Relaxed structures from a DFT study of one NH3 molecule in fluorosilicate glass (SiOF) with 7% F (modelled as Si36F8O68)

They can include metastable forms, forms that only their symmetry keeps from distorting, and reference structures, such as a clean host or a free molecule. Many lattices were held, and may come from another functional. Learned potentials proposed many of the starting structures, and made any amorphous part.

A cell of the film (8 F, 68 O and 36 Si atoms), relaxed in r2SCAN+rVV10:
112
Lattice="11.7977 -0.0413 0.3888 -0.0411 11.6705 -0.2597 0.3926 -0.262 12.277" pbc="T T T"
Si 7.214 6.909 0.232
O 0.209 0.326 0.272
Si 2.579 4.032 0.34
O 3.952 4.932 0.361
Si 5.698 9.423 0.378
O 2.965 2.496 0.716
O 9.691 4.193 0.871
O 6.223 7.992 0.882
O 6.675 10.572 0.941
O 4.216 9.607 0.955
Si 6.508 0.496 1.127
Si 2.692 9.139 1.052
O 4.925 0.785 1.238
O 9.573 0.894 1.217
O 1.501 4.56 1.413
O 8.141 6.308 1.389
O 1.83 10.464 1.378
Si 0.386 11.152 1.365
Si 3.97 1.921 1.839
Si 8.666 4.888 1.91
O 11.022 9.993 1.934
O 7.335 3.961 2.039
F 10.582 7.467 1.959
O 2.491 8.031 2.203
O 7.305 1.15 2.381
O 4.887 3.132 2.385
Si 8.9 1.119 2.649
F 0.319 0.487 2.847
Si 10.739 8.731 2.9
Si 6.052 4.019 3.007
Si 1.234 4.58 3.018
O 3.139 1.371 3.118
F 5.563 5.521 3.1
O 9.447 2.41 3.395
O 9.361 5.002 3.369
O 1.191 6.108 3.498
Si 1.592 7.663 3.486
O 0.223 8.537 3.463
F 9.241 -0.089 3.607
O 2.417 3.807 3.808
O 11.651 3.8 3.784
O 9.421 8.894 3.797
Si 10.073 3.724 4.084
Si 2.796 2.338 4.382
O 6.399 3.507 4.499
O 2.408 8.021 4.823
O 7.611 10.322 5.107
O 6.336 0.988 5.237
O 1.572 1.754 5.214
Si 8.804 9.25 5.241
O 4.099 2.451 5.336
Si 5.699 2.452 5.497
O 9.754 3.662 5.657
F 8.198 7.921 5.849
F 5.136 10.507 5.768
Si 6.516 11.275 5.786
O 0.257 11.357 5.842
O 9.928 9.776 6.267
Si 2.032 8.276 6.365
Si 0.746 1.196 6.463
O 0.493 8.771 6.455
Si 11.367 10.044 6.949
F 6.002 2.899 6.982
O 3.016 9.402 6.957
O 11.277 2.102 7.135
Si 9.899 2.933 7.092
O 2.204 6.901 7.194
O 8.684 1.902 7.372
O 6.939 -0.048 7.565
O 1.663 1.216 7.78
O 9.875 4.071 8.226
Si 3.715 9.912 8.313
Si 7.924 0.91 8.405
Si 1.681 6.049 8.458
O 5.222 9.331 8.506
O 11.194 10.399 8.518
O 3.78 -0.151 8.6
O 2.546 4.689 8.562
O 11.924 5.674 8.642
Si 2.746 1.033 8.939
O 8.987 -0.011 9.184
O 3.579 2.38 9.186
Si 10.489 5.197 9.195
O 9.505 6.481 9.195
O 7.09 7.61 9.288
O 7.073 1.709 9.52
Si 9.947 10.562 9.532
O 2.825 9.364 9.569
Si 3.332 3.883 9.713
Si 5.751 8.403 9.727
O 9.236 9.12 9.652
O 1.902 6.885 9.83
Si 8.619 7.648 9.865
O 4.763 4.573 10.064
O 4.494 7.453 10.182
F 1.953 0.663 10.258
Si 2.95 7.97 10.393
O 10.709 4.532 10.663
O 10.48 11.115 10.947
O 6.108 9.301 11.034
Si 7.335 2.107 11.06
O 8.712 2.938 11.127
O 2.433 3.832 11.086
Si 5.509 4.499 11.509
O 8.584 7.367 11.454
O 11.139 2.035 11.624
O 6.127 3.006 11.63
Si 10.184 3.355 11.636
O 6.704 5.551 11.719
O 2.602 8.212 11.939
O 7.443 0.787 11.986
Si 11.021 0.545 12.27

A cell of the film with one added NH3 (8 F, 3 H, 1 N, 68 O and 36 Si atoms), relaxed in r2SCAN+rVV10:
116
Lattice="11.9523 0.2526 0.0195 0.2552 12.1574 0.1109 0.0205 0.1107 12.0461" pbc="T T T"
Si 3.576 1.285 0.145
O 4.182 2.769 0.077
O 8.908 10.064 0.128
F 4.448 7.093 0.435
O 1.083 8.786 0.639
O 7.95 6.23 0.944
Si 7.483 10.023 0.895
O 9.451 0.974 0.998
O 10.588 8.225 1.102
O 3.89 10.459 1.057
O 3.366 0.798 1.683
O 7.391 8.647 1.718
Si 11.938 8.789 1.819
O 7.32 11.232 1.955
Si 7.617 7.14 2.237
Si 3.405 11.423 2.28
O 11.516 10.204 2.495
Si 9.845 1.053 2.553
O 11.399 0.664 2.748
O 1.877 11.136 2.671
O 0.644 7.568 2.906
O 6.243 6.678 2.968
O 9.581 2.525 3.151
Si 0.368 11.151 3.209
O 8.804 7.094 3.334
F 3.392 4.41 3.396
Si 7.752 11.492 3.485
O 9.214 12.155 3.521
O 4.273 11.112 3.6
O 4.499 8.517 3.946
F 6.445 0.329 4.003
O 11.091 6.228 4.34
Si 5.499 7.274 4.274
O 7.757 10.126 4.342
O 9.021 4.718 4.412
Si 0.242 7.138 4.41
Si 9.487 6.238 4.517
Si 9.091 3.129 4.559
Si 4.288 9.941 4.702
Si 4.023 4.61 4.828
O 0.267 10.925 4.807
O 7.597 2.642 4.917
O 4.663 6.083 4.949
O 5.112 3.46 5.067
O 1.506 6.597 5.247
O 11.538 8.649 5.195
O 6.617 7.904 5.284
Si 6.949 9.464 5.586
O 2.932 9.913 5.564
O 5.517 10.224 5.727
O 10.075 2.668 5.753
Si 6.488 3.285 5.886
O 2.865 4.488 5.949
Si 11.7 10.089 5.901
O 9.14 6.877 5.957
F 6.964 4.741 6.329
Si 1.833 5.6 6.478
O 10.272 10.516 6.512
O 11.932 1.245 6.882
O 7.779 9.68 6.933
O 0.52 4.895 7.071
O 0.838 9.727 7.084
Si 2.396 10.167 7.062
Si 10.556 2.074 7.163
O 6.29 2.388 7.173
O 2.468 11.755 7.412
F 2.5 6.464 7.624
Si 9.214 6.949 7.561
Si 9.245 9.875 7.591
F 2.196 2.101 7.717
Si 1.273 0.806 7.794
O 9.467 1.115 7.849
H 5.429 12.187 7.829
H 4.081 1.243 7.963
O 9.764 8.403 8.021
O 3.311 9.357 8.113
O 10.922 3.29 8.172
O 10.169 5.81 8.15
F 7.763 6.771 8.155
Si 11.414 4.817 8.262
N 4.877 0.754 8.374
Si 6.325 2.064 8.775
O 9.113 10.863 8.845
Si 8.752 0.29 9.057
H 4.555 0.293 9.227
O 7.203 0.707 9.178
O 7.583 3.167 9.212
O 0.793 0.618 9.306
F 0.161 4.76 9.643
O 5.152 2.807 9.695
Si 3.329 9.02 9.695
O 4.083 7.624 9.976
O 1.78 9.015 10.164
O 9.521 0.503 10.456
O 4.102 10.226 10.462
Si 8.006 3.773 10.638
O 8.457 5.327 10.581
Si 0.831 0.603 10.919
O 4.644 5.176 10.855
O 6.512 7.091 10.918
O 11.179 9.545 10.899
Si 4.938 6.751 11.032
Si 5.168 3.654 11.073
O 9.075 7.813 11.056
O 9.268 3.001 11.284
Si 0.78 9.617 11.269
O 2.186 1.306 11.413
Si 8.002 6.639 11.383
O 4.604 0.316 11.47
O 11.554 1.693 11.549
O 1.008 11.207 11.472
Si 9.941 1.578 11.579
O 6.697 3.686 11.628
Si 9.944 8.964 11.785
Si 4.802 10.853 11.772
O 6.29 10.251 11.884

A cell of the film with one added NH3 (8 F, 3 H, 1 N, 68 O and 36 Si atoms), relaxed in r2SCAN+rVV10:
116
Lattice="11.9523 0.2526 0.0195 0.2552 12.1574 0.1109 0.0205 0.1107 12.0461" pbc="T T T"
O 4.362 2.671 0.191
F 4.649 7.001 0.156
O 8.812 10.162 0.213
Si 3.642 1.241 0.252
O 1.04 8.855 0.63
O 7.886 6.324 0.894
O 9.412 1.036 0.981
Si 7.379 10.049 0.961
O 10.539 8.323 1.132
O 3.795 10.423 1.086
O 3.488 0.759 1.796
O 7.379 8.698 1.832
Si 11.909 8.872 1.821
O 7.155 11.267 2.005
Si 7.553 7.152 2.233
Si 3.403 11.391 2.334
O 11.503 10.29 2.497
Si 9.762 1.079 2.551
O 1.853 11.246 2.731
O 11.325 0.734 2.768
O 6.171 6.671 2.933
O 0.618 7.652 2.905
F 3.775 4.319 3.075
O 9.441 2.535 3.173
Si 0.334 11.237 3.231
O 8.731 6.989 3.334
Si 7.658 11.512 3.517
O 9.136 12.147 3.48
O 4.267 10.989 3.628
O 4.379 8.398 4.042
F 6.403 0.37 4.086
O 11.076 6.282 4.305
Si 5.454 7.205 4.275
Si 0.223 7.2 4.4
O 7.682 10.145 4.376
Si 9.48 6.228 4.532
Si 9.105 3.091 4.646
Si 4.095 4.475 4.607
O 9.051 4.688 4.583
Si 4.216 9.851 4.757
O 12.157 11.254 4.843
O 4.7 5.939 4.932
O 5.131 3.327 5.04
O 7.655 2.583 5.146
O 1.496 6.62 5.203
O 11.553 8.7 5.229
O 6.592 7.844 5.265
O 2.737 4.319 5.464
Si 6.9 9.412 5.595
O 2.844 9.909 5.588
O 10.192 2.558 5.71
O 5.448 10.108 5.78
Si 11.661 10.16 5.918
Si 6.43 3.196 5.97
O 9.183 6.932 5.958
Si 1.851 5.424 6.221
F 6.837 4.667 6.453
O 10.204 10.559 6.491
O 0.555 4.742 6.869
O 7.753 9.583 6.936
O 0.032 0.954 6.988
O 0.77 9.854 7.125
Si 2.354 10.209 7.098
Si 10.61 2.044 7.175
O 6.118 2.353 7.296
F 2.708 6.065 7.4
O 2.539 11.778 7.464
F 2.251 2.186 7.599
Si 9.355 6.994 7.553
Si 9.203 9.896 7.578
Si 1.402 0.871 7.836
O 9.457 1.145 7.851
O 9.815 8.465 8.035
O 10.892 3.32 8.14
O 10.382 5.905 8.108
O 3.219 9.315 8.117
Si 11.53 4.793 8.156
F 7.931 6.705 8.182
H 5.595 6.933 8.172
H 4.49 5.732 8.328
H 6.111 5.454 8.578
N 5.347 6.114 8.729
Si 6.548 2.296 8.848
O 9.008 10.899 8.816
Si 8.725 0.318 9.044
O 7.188 0.837 9.157
O 7.704 3.419 9.169
O 1.016 0.792 9.384
F 0.398 4.708 9.47
Si 3.189 9 9.71
O 5.276 2.679 9.77
O 3.824 7.57 9.977
O 1.621 9.083 10.115
O 9.48 0.529 10.449
O 4.003 10.153 10.498
O 8.606 5.436 10.636
Si 8.134 3.906 10.675
Si 4.988 6.63 10.666
O 6.573 7.114 10.716
O 4.638 5.033 10.898
Si 0.916 0.692 10.986
O 11.093 9.75 10.974
Si 5.251 3.583 11.147
O 9.058 7.958 11.061
O 9.36 3.043 11.227
Si 8.002 6.76 11.343
Si 0.725 9.72 11.281
O 4.547 0.243 11.497
O 11.558 1.702 11.547
O 1.066 11.285 11.485
O 2.188 1.409 11.643
Si 9.955 1.593 11.567
O 6.814 3.712 11.611
Si 9.882 9.103 11.841
Si 4.71 10.787 11.789
O 6.199 10.182 11.936

A cell of the film with one added NH3 (8 F, 3 H, 1 N, 68 O and 36 Si atoms), relaxed in r2SCAN+rVV10:
116
Lattice="11.9523 0.2526 0.0195 0.2552 12.1574 0.1109 0.0205 0.1107 12.0461" pbc="T T T"
O 4.242 2.627 0.065
Si 3.607 1.159 0.218
O 8.819 10.135 0.173
F 4.351 6.921 0.435
O 1.018 9.017 0.615
O 9.463 0.98 0.979
O 7.911 6.238 0.996
Si 7.405 10.004 0.963
O 10.563 8.357 1.132
O 3.793 10.395 1.124
O 3.6 0.732 1.798
O 7.44 8.644 1.818
Si 11.915 8.952 1.816
O 7.189 11.226 2
Si 7.579 7.114 2.315
Si 3.426 11.378 2.363
O 11.505 10.35 2.531
Si 9.77 1.07 2.554
O 1.864 11.326 2.736
O 11.34 0.781 2.821
O 0.655 7.726 2.877
F 3.657 4.839 3.019
O 6.18 6.658 2.972
O 9.415 2.531 3.136
H 3.571 2.146 3.344
Si 0.351 11.281 3.272
O 8.759 6.969 3.408
Si 7.68 11.484 3.518
O 9.156 12.127 3.482
H 2.113 2.83 3.691
O 4.251 10.989 3.68
N 3.059 2.686 4.047
O 4.405 8.391 4.044
F 6.419 0.363 4.051
O 11.145 6.332 4.296
Si 5.428 7.142 4.331
Si 0.261 7.276 4.381
O 7.685 10.123 4.377
Si 9.159 3.064 4.639
Si 3.948 4.431 4.551
O 9.229 4.657 4.617
Si 9.559 6.22 4.585
Si 4.235 9.816 4.787
H 2.986 2.121 4.895
O 5.242 3.481 4.891
O 0.26 11.04 4.867
O 4.654 5.918 4.981
O 7.701 2.631 5.165
O 1.539 6.786 5.223
O 11.516 8.767 5.166
O 6.599 7.818 5.274
O 10.253 2.411 5.636
Si 6.908 9.375 5.6
O 2.867 9.871 5.629
O 2.745 4.503 5.673
O 5.468 10.098 5.798
Si 6.473 3.373 5.892
Si 11.676 10.176 5.93
O 9.247 6.886 6.022
Si 1.898 5.675 6.343
F 6.973 4.81 6.356
O 10.23 10.579 6.522
O 7.78 9.567 6.923
O 0.048 0.864 7.04
O 0.56 5.036 6.983
Si 10.653 2.015 7.144
O 0.781 9.782 7.138
Si 2.369 10.119 7.143
F 2.343 2.065 7.208
O 6.068 2.56 7.218
F 2.683 6.403 7.507
Si 9.309 6.983 7.626
Si 9.214 9.887 7.582
O 2.55 11.676 7.559
Si 1.482 0.86 7.776
O 9.494 1.175 7.881
O 10.973 3.356 7.991
O 9.815 8.461 8.066
Si 11.517 4.856 8.187
F 7.862 6.765 8.22
O 3.228 9.214 8.158
O 10.287 5.879 8.254
Si 6.515 2.333 8.739
O 8.991 10.911 8.801
O 7.093 0.825 8.918
Si 8.643 0.335 8.98
O 7.727 3.342 9.188
O 1.276 1.096 9.345
F 0.335 4.644 9.546
O 5.242 2.663 9.691
Si 3.23 8.822 9.723
O 4.002 7.428 9.963
O 1.666 8.765 10.164
O 9.234 0.56 10.46
O 3.977 9.98 10.574
Si 8.097 3.845 10.693
O 8.498 5.394 10.67
Si 0.918 0.642 10.849
O 4.675 5.029 10.838
O 11.08 9.6 10.88
Si 4.887 6.619 11.039
O 6.447 7.033 10.955
O 1.05 11.189 11.001
Si 5.217 3.526 11.073
O 8.982 7.893 11.127
Si 0.715 9.614 11.149
O 9.354 3.048 11.289
O 11.495 1.556 11.366
Si 9.897 1.553 11.537
Si 7.953 6.686 11.451
O 6.757 3.606 11.605
O 4.745 12.319 11.551
O 2.085 1.204 11.799
Si 9.869 9.05 11.821
Si 4.693 10.708 11.807
O 6.189 10.126 11.972

A cell of the film with one added NH3 (8 F, 3 H, 1 N, 68 O and 36 Si atoms), relaxed in r2SCAN+rVV10:
116
Lattice="11.9523 0.2526 0.0195 0.2552 12.1574 0.1109 0.0205 0.1107 12.0461" pbc="T T T"
Si 3.537 1.184 0.058
O 8.898 10.142 0.172
F 4.363 6.817 0.403
O 1.035 8.842 0.635
Si 7.462 10.071 0.918
O 9.401 1.081 1.028
O 7.87 6.285 0.973
O 10.547 8.25 1.098
O 3.882 10.37 1.082
O 3.335 0.737 1.617
O 7.417 8.713 1.778
Si 11.896 8.821 1.81
O 7.263 11.29 1.962
Si 7.564 7.193 2.274
Si 3.38 11.376 2.256
O 11.462 10.222 2.512
Si 9.821 1.101 2.577
O 11.373 0.682 2.743
O 1.843 11.126 2.664
O 0.604 7.599 2.897
O 6.155 6.778 2.967
O 9.595 2.557 3.229
F 3.612 4.452 3.153
Si 0.334 11.164 3.205
O 8.737 7.072 3.375
Si 7.711 11.54 3.491
O 9.175 12.2 3.524
O 4.226 11.126 3.61
F 6.407 0.379 4.016
O 4.374 8.535 4.064
Si 5.431 7.323 4.306
O 7.727 10.172 4.346
O 11.059 6.278 4.357
Si 0.223 7.18 4.409
O 9.01 4.727 4.513
Si 9.458 6.257 4.561
Si 9.118 3.138 4.652
Si 4.06 4.598 4.656
Si 4.239 10.001 4.766
O 0.259 10.972 4.811
O 4.651 6.064 4.945
O 7.627 2.623 5.015
O 5.117 3.43 4.978
H 2.088 0.706 5.208
O 1.5 6.612 5.214
O 11.57 8.695 5.222
O 6.573 7.942 5.29
H 2.262 2.295 5.645
O 2.769 4.375 5.614
Si 6.927 9.502 5.591
O 2.914 10.102 5.664
O 5.507 10.272 5.737
O 10.107 2.689 5.833
N 2.434 1.331 5.938
Si 6.445 3.273 5.876
Si 11.713 10.141 5.927
H 3.447 1.214 5.996
O 9.124 6.918 5.994
Si 1.86 5.509 6.334
F 6.877 4.725 6.364
O 10.264 10.546 6.512
O 0.114 1.125 6.846
O 7.782 9.674 6.925
O 0.57 4.812 6.98
O 0.826 9.806 7.124
Si 10.671 2.099 7.227
O 6.136 2.398 7.182
Si 2.403 10.19 7.204
F 2.695 6.218 7.47
Si 9.27 6.977 7.594
Si 9.238 9.899 7.586
Si 1.506 0.953 7.721
O 2.562 11.673 7.798
O 9.586 1.12 7.908
O 9.776 8.444 8.047
O 10.301 5.884 8.137
O 3.26 9.169 8.114
F 2.32 2.268 8.192
O 10.94 3.344 8.235
Si 11.509 4.841 8.243
F 7.847 6.72 8.23
Si 6.574 2.273 8.729
O 9.075 10.885 8.84
Si 8.739 0.309 9.026
O 7.184 0.791 8.963
O 7.749 3.342 9.139
O 0.712 0.734 9.19
O 5.28 2.618 9.636
F 0.326 4.842 9.574
Si 3.269 8.834 9.697
O 3.988 7.412 9.942
O 1.715 8.837 10.161
O 9.308 0.538 10.511
O 4.072 9.97 10.521
Si 8.113 3.843 10.653
O 4.706 5.003 10.726
O 8.502 5.398 10.658
Si 0.821 0.587 10.768
O 6.441 7.035 10.905
O 11.132 9.569 10.893
Si 5.231 3.5 11.007
Si 4.89 6.584 10.983
O 8.967 7.908 11.085
O 9.374 3.053 11.246
Si 0.759 9.59 11.215
O 1.085 11.165 11.28
O 2.136 1.31 11.362
Si 7.942 6.699 11.416
O 11.518 1.544 11.527
O 4.765 12.336 11.503
Si 9.918 1.574 11.585
O 6.768 3.592 11.552
Si 9.898 9.023 11.799
Si 4.755 10.733 11.753
O 6.276 10.211 11.899
O 4.266 2.741 12.048

A cell of the film with one added NH3 (8 F, 3 H, 1 N, 68 O and 36 Si atoms), relaxed in r2SCAN+rVV10:
116
Lattice="11.9523 0.2526 0.0195 0.2552 12.1574 0.1109 0.0205 0.1107 12.0461" pbc="T T T"
Si 3.642 1.319 0.242
O 4.338 2.76 0.156
F 4.663 6.964 0.165
O 8.81 10.222 0.211
O 1.042 8.907 0.605
O 7.881 6.384 0.877
O 9.421 1.116 0.966
Si 7.377 10.109 0.957
O 10.541 8.383 1.121
O 3.799 10.503 1.076
O 3.495 0.839 1.789
O 7.374 8.755 1.824
Si 11.917 8.928 1.803
O 7.156 11.325 2.003
Si 7.556 7.208 2.221
Si 3.413 11.47 2.327
Si 9.775 1.147 2.534
O 11.52 10.346 2.482
O 11.336 0.792 2.747
O 1.865 11.316 2.727
O 6.18 6.725 2.93
O 0.631 7.706 2.881
F 3.752 4.409 3.084
O 9.464 2.601 3.166
Si 0.343 11.298 3.216
O 8.741 7.045 3.313
Si 7.67 11.577 3.51
O 9.146 12.216 3.46
O 4.279 11.064 3.62
O 4.399 8.47 4.025
F 6.417 0.436 4.081
O 11.088 6.342 4.285
Si 5.467 7.272 4.269
Si 0.242 7.253 4.378
O 7.704 10.214 4.375
Si 9.492 6.291 4.515
Si 9.129 3.155 4.64
Si 4.109 4.55 4.609
O 9.064 4.751 4.578
Si 4.233 9.92 4.745
O 12.163 11.315 4.828
O 4.709 6.015 4.937
O 5.162 3.402 5.002
O 7.681 2.641 5.142
O 1.516 6.661 5.17
O 11.586 8.755 5.215
O 6.609 7.911 5.254
O 2.772 4.378 5.498
Si 6.917 9.478 5.588
O 2.863 9.968 5.58
O 10.221 2.626 5.702
O 5.465 10.173 5.77
Si 6.447 3.26 5.949
O 9.2 7.004 5.939
Si 11.68 10.215 5.903
Si 1.863 5.488 6.217
F 6.854 4.728 6.442
O 10.219 10.603 6.474
O 0.563 4.809 6.859
O 7.766 9.641 6.934
O 0.07 1.026 6.973
O 0.788 9.919 7.111
Si 2.374 10.267 7.09
Si 10.643 2.106 7.164
O 6.114 2.414 7.267
F 2.692 6.162 7.399
Si 9.362 7.051 7.535
O 2.566 11.835 7.459
F 2.286 2.241 7.63
Si 9.221 9.949 7.569
Si 1.43 0.926 7.838
O 9.494 1.198 7.835
O 9.827 8.517 8.028
O 10.918 3.376 8.138
Si 11.539 4.856 8.147
O 10.377 5.953 8.089
O 3.235 9.367 8.111
F 7.933 6.767 8.154
H 5.594 7.147 8.177
H 4.469 5.955 8.256
H 6.084 5.636 8.495
N 5.331 6.299 8.682
Si 6.549 2.342 8.818
O 9.037 10.957 8.805
Si 8.746 0.378 9.023
O 7.205 0.888 9.111
O 7.695 3.473 9.142
O 1.023 0.821 9.38
F 0.404 4.79 9.461
O 5.272 2.694 9.745
Si 3.185 9.087 9.712
O 3.796 7.659 10.034
O 1.613 9.199 10.089
O 9.481 0.6 10.437
O 4.003 10.249 10.484
Si 8.119 3.97 10.646
O 8.582 5.503 10.608
Si 4.983 6.694 10.645
O 6.563 7.196 10.703
O 4.648 5.082 10.78
Si 0.909 0.757 10.982
O 11.085 9.814 10.962
Si 5.241 3.635 11.095
O 9.053 8.021 11.051
O 9.35 3.118 11.204
Si 7.991 6.826 11.327
Si 0.713 9.796 11.272
O 4.563 0.325 11.497
Si 9.955 1.673 11.548
O 11.557 1.796 11.518
O 1.032 11.361 11.513
O 2.186 1.465 11.636
O 6.798 3.766 11.578
Si 9.878 9.164 11.833
Si 4.716 10.869 11.781
O 6.198 10.247 11.93

A cell of the film with one added NH3 (8 F, 3 H, 1 N, 68 O and 36 Si atoms), relaxed in r2SCAN+rVV10:
116
Lattice="11.9523 0.2526 0.0195 0.2552 12.1574 0.1109 0.0205 0.1107 12.0461" pbc="T T T"
O 4.225 2.712 0.043
Si 3.603 1.235 0.191
F 4.498 6.63 0.579
O 1.096 8.703 0.57
Si 7.475 10.014 0.842
O 9.377 1.007 0.949
O 7.946 6.229 0.938
O 10.568 8.228 1.055
O 3.945 10.447 1.141
O 7.445 8.652 1.699
Si 11.946 8.766 1.749
O 3.448 0.804 1.753
O 7.25 11.225 1.89
Si 7.619 7.144 2.231
Si 3.432 11.431 2.331
O 11.554 10.2 2.404
Si 9.783 1.03 2.506
O 11.344 0.658 2.666
O 1.878 11.197 2.66
O 6.225 6.702 2.927
O 0.604 7.542 2.863
O 9.49 2.48 3.148
Si 0.352 11.164 3.14
F 3.571 4.363 3.157
O 8.789 7.046 3.34
Si 7.676 11.493 3.421
O 9.166 12.097 3.447
O 4.248 11.092 3.676
F 6.407 0.386 3.909
O 4.437 8.477 3.953
Si 5.46 7.246 4.24
O 11.081 6.206 4.344
O 7.623 10.145 4.305
Si 0.21 7.147 4.376
O 9.008 4.67 4.451
Si 9.478 6.195 4.522
Si 9.09 3.077 4.587
Si 4.03 4.539 4.654
Si 4.203 9.887 4.737
O 12.149 11.199 4.755
O 4.658 6.01 4.88
O 7.623 2.578 5.045
O 5.11 3.395 4.983
O 11.479 8.666 5.125
O 1.481 6.646 5.231
O 6.579 7.867 5.261
O 2.816 9.851 5.54
O 2.757 4.397 5.634
Si 6.877 9.438 5.556
O 10.152 2.603 5.704
O 5.425 10.127 5.789
Si 11.631 10.113 5.827
Si 6.423 3.227 5.888
O 9.122 6.84 5.959
Si 1.86 5.533 6.34
F 6.873 4.677 6.381
O 10.184 10.53 6.415
O 0.038 0.955 6.901
O 7.736 9.632 6.89
O 0.558 4.876 7.01
O 0.719 9.766 7.045
Si 10.623 2.048 7.138
Si 2.305 10.104 7.059
O 6.12 2.354 7.197
O 2.49 11.675 7.433
F 2.708 6.249 7.467
Si 9.208 9.873 7.522
F 2.276 2.072 7.646
Si 9.25 6.945 7.554
Si 1.371 0.783 7.8
O 9.487 1.123 7.814
O 9.762 8.422 7.978
O 3.171 9.194 8.04
O 10.934 3.3 8.121
O 10.235 5.834 8.143
Si 11.469 4.812 8.216
F 7.804 6.757 8.18
H 5.677 8.229 8.309
H 5.615 9.865 8.389
Si 6.54 2.235 8.743
O 9.048 10.865 8.776
N 5.466 9.012 8.93
Si 8.713 0.291 8.973
O 7.147 0.746 8.993
O 7.73 3.291 9.138
O 0.91 0.654 9.325
F 0.231 4.73 9.591
Si 3.493 8.951 9.638
O 5.258 2.597 9.665
H 6.164 8.988 9.676
O 1.851 8.97 10.085
O 3.897 7.462 10.216
O 9.378 0.535 10.415
Si 8.102 3.816 10.639
O 8.469 5.376 10.594
O 3.959 10.235 10.56
O 4.74 5.014 10.695
O 11.2 9.509 10.845
Si 0.871 0.531 10.928
O 6.444 7.054 10.94
Si 5.231 3.51 11.018
O 8.998 7.872 11.031
Si 4.888 6.572 11.093
O 9.375 3.038 11.222
Si 0.845 9.533 11.177
Si 7.965 6.676 11.391
O 1.022 11.132 11.431
O 4.636 0.283 11.527
O 2.172 1.244 11.545
Si 9.93 1.557 11.536
O 11.535 1.575 11.51
O 6.772 3.574 11.559
Si 9.947 8.989 11.739
O 6.265 10.172 11.834
Si 4.773 10.828 11.796
O 8.927 10.208 12.129

A cell of the film (8 F, 68 O and 36 Si atoms), relaxed in r2SCAN+rVV10:
112
Lattice="11.9523 0.2526 0.0195 0.2552 12.1574 0.1109 0.0205 0.1107 12.0461" pbc="T T T"
Si 3.602 1.25 0.143
O 8.892 10.15 0.186
F 4.389 6.912 0.387
O 1.066 8.781 0.649
Si 7.455 10.062 0.933
O 9.397 1.025 1.002
O 7.931 6.284 0.957
O 10.555 8.269 1.12
O 3.865 10.446 1.071
O 3.442 0.795 1.698
O 7.417 8.692 1.774
Si 11.918 8.812 1.83
O 7.243 11.272 1.984
Si 7.605 7.172 2.267
Si 3.412 11.428 2.291
O 11.522 10.238 2.494
Si 9.799 1.076 2.559
O 11.356 0.693 2.742
O 1.867 11.213 2.678
O 0.606 7.585 2.92
O 6.212 6.705 2.953
O 9.529 2.543 3.171
Si 0.356 11.195 3.212
F 3.479 4.402 3.28
O 8.781 7.068 3.368
Si 7.701 11.52 3.51
O 9.171 12.17 3.518
O 4.262 11.083 3.612
F 6.413 0.365 4.045
O 4.439 8.487 3.98
Si 5.471 7.266 4.277
O 11.077 6.253 4.384
Si 0.23 7.166 4.432
O 7.721 10.151 4.361
O 9.017 4.711 4.501
Si 9.098 3.119 4.61
Si 9.474 6.24 4.563
Si 4.03 4.572 4.747
Si 4.252 9.922 4.725
O 0.238 10.966 4.808
O 4.675 6.037 4.937
O 7.622 2.61 5.02
O 5.112 3.414 5.013
O 1.51 6.617 5.241
O 11.552 8.683 5.228
O 6.603 7.894 5.27
Si 6.92 9.455 5.593
O 2.892 9.92 5.579
O 10.131 2.631 5.747
O 5.484 10.189 5.745
O 2.819 4.432 5.804
Si 6.44 3.248 5.896
Si 11.692 10.135 5.918
O 9.126 6.894 5.996
F 6.892 4.697 6.387
Si 1.855 5.563 6.416
O 10.248 10.535 6.52
O 0.047 0.997 6.896
O 7.768 9.639 6.932
O 0.541 4.889 7.04
O 0.816 9.813 7.113
Si 2.394 10.195 7.09
Si 10.62 2.067 7.17
O 6.174 2.371 7.208
O 2.536 11.77 7.452
F 2.602 6.358 7.562
Si 9.237 6.964 7.597
Si 9.221 9.881 7.59
F 2.242 2.16 7.713
Si 1.368 0.846 7.815
O 9.506 1.127 7.858
O 9.766 8.427 8.052
O 3.265 9.314 8.12
O 10.938 3.307 8.167
Si 11.456 4.826 8.25
O 10.22 5.837 8.165
F 7.799 6.748 8.214
Si 6.574 2.288 8.76
O 9.048 10.885 8.834
Si 8.72 0.31 9.022
O 7.169 0.806 9.053
O 7.759 3.352 9.156
O 0.862 0.674 9.324
F 0.221 4.76 9.622
O 5.278 2.683 9.652
Si 3.294 8.947 9.693
O 4.043 7.536 9.934
O 1.742 8.928 10.169
O 9.391 0.546 10.464
O 4.073 10.106 10.505
O 8.541 5.418 10.64
Si 8.121 3.871 10.661
O 4.701 5.084 10.72
Si 0.864 0.591 10.928
O 6.482 7.066 10.905
O 11.155 9.608 10.93
Si 5.232 3.582 11.013
Si 4.918 6.666 10.971
O 9.009 7.928 11.079
O 9.357 3.052 11.27
Si 0.782 9.601 11.269
O 4.569 0.263 11.44
Si 7.984 6.717 11.407
O 1.083 11.181 11.433
O 2.163 1.333 11.504
O 11.531 1.602 11.547
Si 9.923 1.577 11.581
O 6.768 3.674 11.559
Si 9.914 9.046 11.82
Si 4.77 10.81 11.767
O 6.268 10.224 11.912
O 4.277 2.828 12.07
